Relaxed surfaces of Co (Fm-3m)

Miller indices refer to the conventional cell with roughly a = 3.5 Å. A slab's termination, or an adsorbate's site, needn't be the most stable one. Unless it was free, the lattice is the bulk crystal's, which may come from another functional.

A (111) slab (Co8, net moment 14.7 μB), relaxed in r2SCAN:
8
Lattice="2.4843 0 0 -1.2421 2.1514 0 0 0 28.2187" pbc="T T F"
Co 0 0 7.082
Co 0 1.434 9.028
Co 1.242 0.717 11.075
Co 0 0 13.094
Co 0 1.434 15.125
Co 1.242 0.717 17.144
Co 0 0 19.19
Co 0 1.434 21.137

A (110) slab (Co13, net moment 24.1 μB), relaxed in r2SCAN:
13
Lattice="2.4843 0 0 0 3.5133 0 0 0 28.9255" pbc="T T F"
Co 0 0 7.171
Co 1.242 1.757 8.224
Co 0 0 9.503
Co 1.242 1.757 10.727
Co 0 0 11.984
Co 1.242 1.757 13.223
Co 0 0 14.463
Co 1.242 1.757 15.703
Co 0 0 16.941
Co 1.242 1.757 18.199
Co 0 0 19.423
Co 1.242 1.757 20.702
Co 0 0 21.755

A (331) slab (Co14, net moment 25.8 μB), relaxed in r2SCAN:
14
Lattice="2.4843 0 0 1.2421 5.4143 0 0 0 24.498" pbc="T T F"
Co 2.484 0.055 7.187
Co 1.242 2.012 7.867
Co 2.484 3.973 8.605
Co 2.484 0.571 9.435
Co 1.242 2.563 10.239
Co 2.484 4.553 11.031
Co 2.484 1.135 11.85
Co 1.242 3.139 12.648
Co 2.484 5.135 13.467
Co 2.484 1.712 14.259
Co 1.242 3.703 15.063
Co 1.242 0.302 15.893
Co 2.484 2.263 16.631
Co 1.242 4.219 17.311

A (211) slab (Co15, net moment 27.8 μB), relaxed in r2SCAN:
15
Lattice="2.4843 0 0 0 6.0851 0 0 0 24.06" pbc="T T F"
Co 0 6.035 7.141
Co 1.242 4.066 7.82
Co 0 2.015 8.401
Co 1.242 0.012 9.177
Co 0 4.064 9.891
Co 1.242 2.038 10.566
Co 0 0.003 11.323
Co 1.242 4.057 12.03
Co 0 2.025 12.737
Co 1.242 6.076 13.494
Co 0 4.05 14.169
Co 1.242 2.016 14.883
Co 0 0.013 15.659
Co 1.242 4.048 16.24
Co 0 2.079 16.919
